Relaxed structures from a DFT study of N on C's site next to a vacancy of C in SiC (F-43m)

They can include metastable forms and reference structures, such as a clean host or a free molecule. Learned potentials proposed many of the starting structures, and made any amorphous part.

A periodic cell (C126NSi128, net moment 1 μB), relaxed in HSE06:
255
Lattice="-8.6979 8.6979 8.6979 8.6979 -8.6979 8.6979 8.6979 8.6979 -8.6979" pbc="T T T"
Si 6.542 8.682 -6.528
C 9.793 7.573 -5.472
C 7.602 5.43 -5.428
C 5.438 7.613 -5.435
C 7.612 9.78 -5.438
Si 10.873 6.517 -4.354
Si 8.702 8.682 -4.368
Si 8.691 4.346 -4.338
Si 6.519 6.523 -4.345
Si 4.348 8.706 -4.343
C 7.61 3.264 -3.256
C 11.961 3.261 -3.261
C 5.432 5.437 -3.258
C 9.785 5.437 -3.261
C 3.261 7.614 -3.259
C 7.609 7.613 -3.265
C 5.424 9.802 -3.25
C 3.238 12.009 -3.207
Si 8.711 2.187 -2.172
Si 13.051 2.172 -2.174
Si 2.174 4.346 -2.172
Si 6.521 4.35 -2.172
Si 10.877 4.353 -2.173
Si 4.345 6.524 -2.171
Si 8.695 6.526 -2.175
Si 2.172 8.699 -2.17
Si 6.517 8.706 -2.175
Si 4.329 10.895 -2.155
C 7.636 1.113 -1.087
C 11.963 1.086 -1.085
C 1.088 3.256 -1.086
C 5.436 3.263 -1.087
C 9.795 3.27 -1.085
C 3.258 5.435 -1.084
C 7.61 5.439 -1.087
C 1.085 7.609 -1.085
C 5.432 7.614 -1.087
C 3.253 9.789 -1.079
C 7.593 9.801 -1.087
C 5.383 12.008 -1.065
C 1.051 11.946 -1.047
Si 8.704 0.007 0.001
Si 13.05 -0.001 0.003
Si 2.183 2.161 -0.009
Si 6.531 2.181 -0.001
Si 10.878 2.177 0.002
Si 15.241 2.154 0
Si -0.001 4.342 0.002
Si 4.346 4.346 0
Si 8.7 4.353 0
Si 2.17 6.521 0.004
Si 6.519 6.525 -0.001
Si 4.344 8.699 0.002
Si 2.161 10.86 0.013
Si -0.012 13.04 0.048
Si 0.069 17.325 -0.02
Si 4.306 13.077 0.103
C 7.62 -1.08 1.093
C 11.959 -1.083 1.092
C 1.104 1.057 1.07
C 5.446 1.096 1.089
C 9.79 1.091 1.09
C 14.145 1.079 1.093
C -1.084 3.252 1.091
C 3.259 3.256 1.085
C 7.614 3.266 1.088
C 11.965 3.26 1.09
C 1.082 5.433 1.092
C 5.432 5.435 1.084
C 9.785 5.439 1.087
C 3.259 7.609 1.088
C 7.604 7.615 1.084
C 1.078 9.778 1.095
C 5.424 9.793 1.09
C 3.221 11.947 1.122
C -1.052 16.271 1.078
N 0.97 13.994 1.204
Si 2.193 -0.072 2.104
Si 8.702 -2.171 2.179
Si 13.046 -2.172 2.176
Si 6.525 0.002 2.176
Si 10.874 0.009 2.183
Si 0.01 2.154 2.164
Si 4.348 2.166 2.17
Si 8.699 2.175 2.174
Si 13.052 2.178 2.184
Si -2.178 4.345 2.182
Si 2.172 4.342 2.174
Si 6.518 4.347 2.17
Si 10.875 4.351 2.174
Si -0.007 6.52 2.181
Si 4.347 6.521 2.174
Si 8.693 6.527 2.17
Si 2.172 8.692 2.179
Si 6.518 8.701 2.174
Si -0.009 10.865 2.183
Si 4.338 10.866 2.191
Si 2.126 13.041 2.185
Si 0.008 15.167 2.166
C 3.258 1.05 3.229
C 3.243 14.131 3.238
C 7.619 -3.261 3.27
C 11.958 -3.259 3.262
C 5.438 -1.091 3.262
C 9.788 -1.082 3.268
C 7.613 1.089 3.265
C 11.958 1.103 3.279
C -3.273 3.274 3.282
C 1.082 3.252 3.258
C 5.433 3.258 3.261
C 9.785 3.264 3.261
C -1.101 5.437 3.275
C 3.262 5.432 3.262
C 7.601 5.437 3.253
C 1.088 7.606 3.262
C 5.433 7.61 3.261
C -1.09 9.782 3.264
C 3.258 9.777 3.273
C 1.076 11.948 3.28
C 5.434 11.96 3.261
Si 6.524 -2.176 4.349
Si 4.347 -0.007 4.341
Si 2.173 2.153 4.329
Si 6.521 2.173 4.349
Si 4.35 4.344 4.349
Si 8.687 4.347 4.333
Si 2.174 6.519 4.349
Si 6.522 6.522 4.347
Si 0.005 8.697 4.347
Si -2.172 10.88 4.346
Si 4.34 13.045 4.34
Si 8.702 -4.35 4.354
Si 13.043 -4.348 4.351
Si 10.873 -2.173 4.352
Si 8.697 0.003 4.354
Si -2.18 2.179 4.354
Si 10.863 2.196 4.371
Si -0.008 4.345 4.352
Si -4.367 4.376 4.379
Si -2.192 6.537 4.366
Si 4.35 8.692 4.355
Si 2.173 10.867 4.358
Si 6.523 10.871 4.351
C 7.611 -5.44 5.439
C 11.959 -5.435 5.435
C 5.43 -3.264 5.43
C 9.787 -3.262 5.44
C 3.258 -1.091 5.432
C 7.61 -1.088 5.438
C 1.081 1.078 5.425
C 5.432 1.083 5.432
C 9.782 1.095 5.448
C 3.259 3.249 5.425
C -1.108 3.274 5.447
C 7.611 3.262 5.437
C 1.086 5.432 5.434
C 5.441 5.434 5.441
C 9.762 5.446 5.402
C -1.077 7.616 5.431
C 3.262 7.606 5.439
C 7.609 7.607 5.434
C -3.251 9.796 5.425
C 1.089 9.783 5.441
C 5.439 9.781 5.439
C -3.309 5.473 5.483
Si 6.522 -4.353 6.521
Si 4.347 -2.176 6.521
Si 8.697 -2.177 6.525
Si 2.171 -0.001 6.519
Si 6.517 -0.006 6.522
Si -0.01 2.178 6.518
Si 4.347 2.172 6.519
Si 8.68 2.168 6.534
Si 2.173 4.343 6.516
Si 6.532 4.347 6.531
Si -2.204 4.376 6.54
Si 0.002 6.525 6.521
Si 4.35 6.522 6.525
Si 8.709 6.521 6.513
Si -4.366 6.699 6.54
Si -2.133 8.733 6.512
Si 2.176 8.696 6.526
Si 6.531 8.691 6.524
Si -4.344 10.873 6.517
Si 10.768 4.382 6.569
C 5.447 -5.448 7.613
C 3.266 -3.262 7.612
C 7.609 -3.266 7.61
C 1.082 -1.083 7.61
C 5.433 -1.092 7.609
C 3.259 1.086 7.607
C 7.598 1.079 7.613
C 1.084 3.26 7.604
C 5.435 3.261 7.609
C -1.086 5.441 7.612
C 3.26 5.436 7.606
C 7.634 5.434 7.629
C -7.524 7.532 7.561
C 1.088 7.611 7.611
C 5.439 7.607 7.614
C -3.177 7.681 7.604
C 7.642 9.748 7.614
C -5.425 9.778 7.598
Si -6.026 6.354 8.197
Si 4.356 -4.355 8.698
Si 2.173 -2.173 8.697
Si 6.522 -2.179 8.697
Si -0.009 0.008 8.696
Si 4.345 -0.002 8.695
Si 8.693 -0.005 8.699
Si -2.196 2.196 8.707
Si 2.172 2.177 8.692
Si 6.514 2.169 8.698
Si 0 4.351 8.695
Si 4.347 4.353 8.693
Si -2.159 6.541 8.694
Si 2.174 6.525 8.698
Si 6.527 6.517 8.697
Si -4.317 8.7 8.684
C -5.389 7.531 9.696
C 5.438 -3.266 9.786
C 3.26 -1.087 9.784
C 7.609 -1.091 9.784
C 1.084 1.091 9.779
C 5.431 1.085 9.783
C -1.087 3.264 9.785
C 3.259 3.27 9.774
C 7.592 3.25 9.795
C -3.228 5.446 9.808
C 1.086 5.439 9.784
C 5.434 5.437 9.784
Si 4.35 -2.173 10.87
Si 2.173 0.007 10.866
Si 6.525 0 10.867
Si 0 2.175 10.87
Si 4.346 2.187 10.859
Si -2.159 4.346 10.882
Si 6.512 4.346 10.878
Si 2.173 4.353 10.869
Si -4.34 6.52 10.86
C 1.08 -1.08 11.95
C 5.441 -1.082 11.949
C 3.26 1.113 11.933
C 3.26 -3.256 11.958
C -1.091 1.089 11.957
C 1.086 3.266 11.955
C 5.43 3.264 11.959
Si 2.178 -2.157 13.031
Si -0.003 0.002 13.045
Si 4.36 0.035 13.004
Si 2.175 2.181 13.038
C 3.267 -1.017 14.049
C 1.085 1.097 14.123
Si 2.187 0.003 15.188
Si 0.004 2.166 15.221

A periodic cell (C126NSi128, charge -1), relaxed in r2SCAN:
255
Lattice="-8.7133 8.7133 8.7133 8.7133 -8.7133 8.7133 8.7133 8.7133 -8.7133" pbc="T T T"
Si 6.557 8.696 -6.542
C 9.811 7.584 -5.483
C 7.613 5.44 -5.435
C 5.448 7.629 -5.443
C 7.626 9.797 -5.449
Si 4.352 4.357 -4.353
Si 6.53 6.536 -4.352
Si 10.893 6.527 -4.365
Si 8.719 8.696 -4.379
Si 8.706 4.353 -4.346
Si 4.356 8.728 -4.349
C 3.267 3.267 -3.267
C 7.622 3.269 -3.261
C 11.981 3.268 -3.266
C 5.44 5.448 -3.263
C 9.801 5.447 -3.266
C 3.268 7.631 -3.263
C 7.621 7.629 -3.27
C 5.431 9.827 -3.253
C 3.236 12.041 -3.217
Si 8.723 2.188 -2.175
Si 13.073 2.177 -2.178
Si 2.18 4.352 -2.174
Si 6.531 4.357 -2.175
Si 10.895 4.36 -2.178
Si 4.352 6.539 -2.175
Si 8.71 6.539 -2.179
Si 2.177 8.723 -2.173
Si 6.526 8.728 -2.179
Si 4.331 10.938 -2.154
C 7.647 1.111 -1.089
C 11.984 1.088 -1.087
C 1.092 3.26 -1.087
C 5.445 3.267 -1.09
C 9.811 3.275 -1.088
C 3.264 5.446 -1.087
C 7.621 5.449 -1.089
C 1.089 7.627 -1.087
C 5.441 7.631 -1.09
C 3.259 9.814 -1.081
Si 8.719 0.007 0.003
Si 13.075 -0.002 0.003
Si 2.187 2.157 -0.01
Si 6.54 2.181 -0.001
Si 10.896 2.181 0.002
Si 15.269 2.156 -0.001
Si 0.001 4.348 0
Si 4.351 4.352 -0.002
Si 8.714 4.36 0
Si 2.175 6.536 0.002
Si 6.528 6.539 -0.003
Si 4.35 8.724 0.001
Si 2.167 10.899 0.01
Si -0.009 13.06 0.042
Si 0.08 17.344 -0.031
C 7.638 -1.08 1.098
C 11.981 -1.084 1.095
C 1.107 1.055 1.071
C 5.457 1.096 1.088
C 9.808 1.094 1.091
C 14.17 1.08 1.094
C -1.084 3.257 1.092
C 3.265 3.26 1.086
C 7.626 3.272 1.087
C 11.986 3.267 1.091
C 1.086 5.443 1.092
C 5.436 5.446 1.081
C 9.801 5.449 1.088
C 3.264 7.627 1.089
C 7.615 7.631 1.083
C 1.081 9.8 1.096
C 5.434 9.813 1.092
C 3.236 11.967 1.132
C -1.053 16.298 1.08
N 0.96 14.002 1.218
Si 2.209 -0.083 2.097
Si 8.718 -2.174 2.187
Si 13.07 -2.174 2.181
Si 6.536 0.003 2.182
Si 10.894 0.011 2.189
Si 0.013 2.153 2.164
Si 4.356 2.165 2.172
Si 8.714 2.18 2.178
Si 13.075 2.182 2.188
Si 2.177 4.348 2.176
Si -2.18 4.352 2.184
Si 6.523 4.356 2.168
Si 10.892 4.359 2.179
Si -0.005 6.533 2.182
Si 4.352 6.535 2.175
Si 8.704 6.54 2.172
Si 2.176 8.714 2.182
Si 6.527 8.721 2.176
Si -0.009 10.886 2.187
Si 4.343 10.892 2.192
Si 2.135 13.06 2.186
Si 0.011 15.189 2.166
C 3.263 1.054 3.239
C 7.601 5.447 3.245
C 3.251 14.157 3.245
C 7.646 -3.267 3.29
C 11.98 -3.264 3.27
C 5.454 -1.089 3.278
C 9.807 -1.082 3.276
C 7.626 1.093 3.271
C 11.978 1.108 3.285
C -3.278 3.279 3.284
C 1.086 3.257 3.262
C 5.44 3.263 3.264
C 9.797 3.27 3.262
C -1.098 5.446 3.275
C 3.267 5.443 3.266
C 1.09 7.622 3.267
C 5.439 7.626 3.264
C -1.093 9.799 3.27
C 3.265 9.794 3.282
C 1.078 11.968 3.29
Si 4.356 -0.006 4.349
Si 2.179 2.156 4.336
Si 8.691 4.36 4.33
Si 4.35 13.07 4.346
Si 8.723 -4.357 4.368
Si 6.54 -2.177 4.36
Si 10.894 -2.174 4.363
Si 8.714 0.007 4.363
Si -2.184 2.184 4.361
Si 6.531 2.178 4.357
Si 10.883 2.212 4.384
Si -4.378 4.381 4.387
Si -0.007 4.352 4.358
Si 4.358 4.352 4.356
Si -2.192 6.545 4.369
Si 2.178 6.532 4.357
Si 6.531 6.536 4.351
Si 0.004 8.712 4.356
Si 4.356 8.71 4.362
Si -2.179 10.896 4.356
Si 2.177 10.886 4.366
C 5.442 -3.269 5.442
C 3.263 -1.093 5.442
C 1.084 1.08 5.434
C 5.441 1.087 5.444
C 3.264 3.257 5.435
C 7.619 3.267 5.443
C 1.088 5.442 5.443
C 5.449 5.444 5.449
C 9.742 5.457 5.376
C -1.079 7.628 5.44
C 3.268 7.619 5.449
C 7.613 7.624 5.437
C -3.259 9.809 5.436
C 5.447 9.8 5.45
C 7.627 -5.45 5.451
C 9.81 -3.267 5.455
C 7.627 -1.088 5.452
C 9.799 1.1 5.457
C -1.106 3.279 5.455
C -3.299 5.475 5.476
C 1.091 9.8 5.452
Si 6.535 -4.361 6.533
Si 4.354 -2.181 6.532
Si 8.716 -2.178 6.538
Si 2.175 -0.002 6.529
Si 6.529 -0.004 6.535
Si -0.01 2.182 6.529
Si 4.355 2.177 6.531
Si 8.699 2.179 6.548
Si 2.177 4.352 6.528
Si 6.545 4.356 6.541
Si 0 6.535 6.534
Si 4.359 6.533 6.537
Si 8.728 6.54 6.519
Si -4.369 6.668 6.547
Si -2.145 8.738 6.529
Si 2.18 8.711 6.538
Si 6.542 8.707 6.535
Si -4.355 10.885 6.532
Si -2.21 4.381 6.555
Si 10.774 4.46 6.588
C 5.456 -5.456 7.627
C 3.27 -3.268 7.625
C 7.625 -3.271 7.624
C 1.083 -1.084 7.624
C 5.441 -1.094 7.623
C -1.107 1.108 7.626
C 3.265 1.088 7.62
C 7.609 1.081 7.626
C 1.087 3.267 7.618
C 5.443 3.268 7.623
C 3.265 5.445 7.621
C 7.646 5.443 7.64
C -1.087 5.451 7.627
C -7.544 7.548 7.568
C 1.09 7.624 7.626
C 5.449 7.62 7.627
C -3.19 7.682 7.618
C -5.435 9.792 7.612
C 7.652 9.767 7.628
C -3.319 3.327 7.655
C 9.759 3.254 7.655
Si -5.978 6.192 8.155
Si 4.363 -4.362 8.714
Si 2.176 -2.176 8.713
Si 6.534 -2.182 8.713
Si -0.012 0.011 8.71
Si 4.353 -0.002 8.711
Si 8.709 0.001 8.715
Si -2.207 2.212 8.721
Si 2.176 2.181 8.708
Si 6.525 2.172 8.714
Si -0.002 4.359 8.713
Si 4.355 4.36 8.71
Si -2.165 6.548 8.721
Si 2.178 6.537 8.715
Si 6.543 6.527 8.711
Si -4.335 8.7 8.706
Si -4.411 4.46 8.83
C -5.391 7.548 9.722
C 5.448 -3.271 9.803
C 3.265 -1.089 9.8
C 7.624 -1.092 9.801
C 1.086 1.094 9.796
C 5.439 1.086 9.8
C -1.084 3.27 9.807
C 3.265 3.275 9.794
C 7.601 3.255 9.813
C 1.09 5.449 9.804
C 5.443 5.447 9.803
C -3.198 5.457 9.862
Si 4.356 -2.178 10.891
Si 2.175 0.007 10.885
Si 6.535 -0.001 10.887
Si 0 2.18 10.89
Si 4.352 2.188 10.881
Si -2.152 4.36 10.914
Si 2.177 4.36 10.891
Si 6.524 4.353 10.898
Si -4.342 6.54 10.876
C 3.263 -3.262 11.977
C 1.079 -1.08 11.966
C 5.45 -1.085 11.97
C -1.093 1.093 11.978
C 3.266 1.111 11.957
C -3.265 3.267 11.985
C 1.09 3.272 11.979
C 5.439 3.269 11.983
Si 4.362 0.025 13.035
Si 2.17 -2.165 13.056
Si -0.004 0.003 13.068
Si -2.179 2.178 13.073
Si 2.178 2.181 13.064
C 3.273 -1.031 14.08
C 1.089 1.096 14.147
Si 2.185 -0.014 15.226
Si 0.006 2.165 15.249

A periodic cell (C126NSi128, charge -1), relaxed in HSE06:
255
Lattice="-8.6979 8.6979 8.6979 8.6979 -8.6979 8.6979 8.6979 8.6979 -8.6979" pbc="T T T"
C 7.622 7.623 -7.599
Si 8.713 6.532 -6.502
Si 6.531 8.701 -6.52
C 7.605 5.437 -5.425
C 11.95 5.376 -5.366
C 5.437 7.611 -5.437
C 9.728 7.617 -5.357
Si 8.697 4.346 -4.348
Si 13.045 4.326 -4.322
Si 6.522 6.524 -4.344
Si 10.86 6.516 -4.336
Si 8.673 8.704 -4.314
Si 6.52 10.873 -4.348
C 7.608 3.259 -3.259
C 5.433 5.438 -3.26
C 5.435 9.779 -3.263
C 11.96 3.239 -3.239
C 9.776 5.427 -3.248
C 7.59 7.611 -3.238
Si 4.347 2.202 -2.197
Si 13.049 2.163 -2.164
Si 6.523 4.35 -2.174
Si 10.869 4.34 -2.169
Si 4.346 6.523 -2.174
Si 8.692 6.521 -2.168
Si 6.514 8.695 -2.164
Si 4.353 10.862 -2.181
Si 2.235 13.06 -2.162
C 11.96 1.078 -1.079
C 3.252 1.158 -1.147
C 5.435 3.268 -1.092
C 9.779 3.253 -1.082
C 3.259 5.438 -1.089
C 7.607 5.434 -1.081
C 11.957 5.435 -1.086
C 5.429 7.609 -1.078
C 3.261 9.784 -1.088
C 7.614 9.78 -1.085
C 5.449 11.939 -1.097
C 1.127 11.997 -1.078
Si 0.016 0.022 0.008
Si 6.489 2.146 -0.008
Si 2.162 2.188 -0.007
Si 10.869 2.168 0.003
Si 4.347 4.348 0.001
Si 8.687 4.338 0.003
Si 13.044 4.35 0
Si 2.173 6.524 -0.002
Si 6.521 6.521 0.005
Si 10.871 6.522 0
Si 0.002 8.703 -0.003
Si 4.346 8.697 0.004
Si 2.183 10.881 0.002
Si 6.53 10.864 -0.001
Si 0.083 13.128 0.031
C 5.375 1.034 1.055
C 9.779 1.083 1.088
C 14.135 1.087 1.088
C 1.03 1.166 1.094
C 7.591 3.244 1.085
C 3.257 3.265 1.084
C 11.957 3.26 1.087
C 1.088 5.438 1.086
C 5.437 5.435 1.093
C 9.78 5.43 1.087
C -1.086 7.615 1.085
C 3.263 7.609 1.09
C 7.612 7.609 1.091
C 1.092 9.789 1.084
C 5.436 9.784 1.089
C -1.05 11.99 1.082
C 3.265 11.983 1.071
C 1.169 14.22 1.137
Si 6.477 -0.025 2.149
Si 2.041 -0.015 2.159
Si 10.869 -0.003 2.171
Si 4.325 2.143 2.153
Si -0.025 2.21 2.181
Si 8.683 2.166 2.174
Si 13.047 2.171 2.171
Si 2.175 4.349 2.175
Si 6.521 4.339 2.18
Si 10.869 4.346 2.175
Si 0.003 6.526 2.171
Si 4.355 6.523 2.181
Si 8.7 6.52 2.18
Si -2.173 8.702 2.174
Si 2.177 8.701 2.173
Si 6.525 8.697 2.179
Si 0.007 10.881 2.174
Si 4.35 10.884 2.168
Si -2.16 13.054 2.173
Si 2.172 13.064 2.189
C 5.375 -1.12 3.208
C 3.233 1.054 3.228
C 7.586 1.073 3.247
C 11.96 -3.253 3.253
C 9.779 -1.086 3.257
C -1.093 1.097 3.271
C 11.958 1.083 3.257
C 5.425 3.244 3.252
C 1.084 3.273 3.267
C 9.78 3.259 3.264
C 14.133 3.26 3.255
C -1.084 5.439 3.256
C 3.266 5.436 3.265
C 7.62 5.431 3.273
C 11.958 5.435 3.26
C 1.093 7.612 3.258
C 5.448 7.608 3.273
C -1.084 9.787 3.257
C 3.264 9.789 3.258
C -3.256 11.963 3.256
C 1.088 11.95 3.269
C 5.438 11.955 3.265
Si 13.049 -4.338 4.337
Si 6.489 -2.182 4.32
Si 10.869 -2.172 4.343
Si 4.325 -0.021 4.317
Si 8.683 0 4.34
Si 13.047 -0.003 4.345
Si 2.166 2.16 4.335
Si 6.518 2.17 4.344
Si 10.872 2.17 4.345
Si 4.354 4.342 4.347
Si 13.051 4.343 4.339
Si -2.168 6.523 4.34
Si 2.178 6.524 4.349
Si 0.005 8.698 4.343
Si 4.354 8.7 4.35
Si -2.173 10.873 4.345
Si 6.525 10.869 4.349
Si 0.002 4.353 4.35
Si 8.716 4.356 4.372
Si 6.546 6.525 4.37
Si -4.348 8.691 4.36
Si 2.175 10.87 4.354
C 7.608 -5.434 5.433
C 11.96 -5.413 5.413
C 5.434 -3.266 5.442
C 9.779 -3.256 5.428
C 3.257 -1.09 5.439
C 7.591 -1.09 5.418
C 11.957 -1.087 5.434
C 1.084 1.093 5.447
C 5.425 1.077 5.419
C 9.78 1.09 5.434
C -1.084 3.259 5.434
C 3.262 3.253 5.427
C 7.617 3.264 5.439
C 11.966 3.252 5.426
C -3.249 5.426 5.415
C 1.09 5.438 5.436
C 5.447 5.433 5.441
C -1.078 7.609 5.422
C 3.266 7.611 5.437
C -3.26 9.788 5.431
C 1.087 9.78 5.439
C 5.442 9.78 5.44
C 9.825 5.446 5.473
C -5.433 7.595 5.459
C 7.648 7.606 5.466
Si 8.697 -6.522 6.521
Si 6.523 -4.348 6.524
Si 10.869 -4.343 6.514
Si 4.347 -2.174 6.522
Si 8.687 -2.172 6.512
Si 2.175 0.001 6.524
Si 6.521 0.006 6.513
Si 10.869 0.001 6.52
Si 0.002 2.176 6.528
Si 4.354 2.173 6.517
Si 8.716 2.197 6.53
Si -2.169 4.341 6.516
Si 2.178 4.344 6.519
Si 6.55 4.363 6.537
Si -4.339 6.482 6.518
Si 0 6.522 6.52
Si 4.358 6.523 6.525
Si -6.526 8.712 6.54
Si -2.174 8.685 6.51
Si 2.175 8.695 6.526
Si 6.538 8.697 6.53
Si -0.007 10.866 6.525
Si 8.781 6.554 6.604
N -5.283 5.313 7.487
C 7.605 -7.6 7.612
C 5.433 -5.434 7.613
C 9.776 -5.422 7.601
C 7.607 -3.255 7.608
C 1.088 -1.089 7.613
C 5.437 -1.081 7.609
C 9.78 -1.087 7.605
C 3.266 1.09 7.61
C 7.62 1.099 7.605
C 1.09 3.262 7.612
C 5.447 3.267 7.607
C -1.085 5.43 7.604
C 3.265 5.433 7.608
C 7.645 5.454 7.628
C -3.247 7.58 7.568
C 1.085 7.608 7.611
C 5.445 7.609 7.614
C -1.097 9.774 7.608
C -7.529 7.66 7.697
Si -4.455 8.642 8.582
Si 6.522 -6.518 8.699
Si 8.692 -4.343 8.695
Si 6.521 -2.169 8.696
Si 0.003 -0.003 8.7
Si 4.355 0.007 8.697
Si 2.178 2.175 8.698
Si 6.546 2.196 8.699
Si -4.339 4.344 8.656
Si 0 4.346 8.697
Si 4.358 4.351 8.697
Si -2.181 6.514 8.688
Si 2.175 6.521 8.695
Si 6.545 6.533 8.707
Si -0.009 8.692 8.697
Si 4.354 8.693 8.7
Si -6.198 7.069 9.243
C 7.59 -5.412 9.785
C 5.429 -3.253 9.783
C 3.263 -1.084 9.784
C 1.093 1.084 9.786
C 5.448 1.098 9.782
C -1.078 3.247 9.783
C 3.266 3.263 9.785
C -3.247 5.394 9.755
C 1.085 5.437 9.783
C 5.445 5.439 9.783
C -1.098 7.603 9.777
C 3.262 7.608 9.783
Si -4.455 6.408 10.817
Si 6.514 -4.338 10.869
Si 4.346 -2.171 10.872
Si 2.177 -0.002 10.875
Si 0.005 2.169 10.873
Si 4.354 2.175 10.874
Si -2.174 4.335 10.86
Si 2.175 4.352 10.869
Si -0.009 6.523 10.867
Si 4.354 6.526 10.867
C -1.097 5.433 11.949
C 1.092 -1.091 11.963
C 5.436 -1.086 11.958
C -1.084 1.083 11.962
C 3.264 1.084 11.964
C 1.087 3.265 11.954
Si 2.175 2.18 13.044
Si -0.007 4.351 13.04
Si 2.183 -2.172 13.055
Si 0.007 0 13.055
C 1.088 1.094 14.125
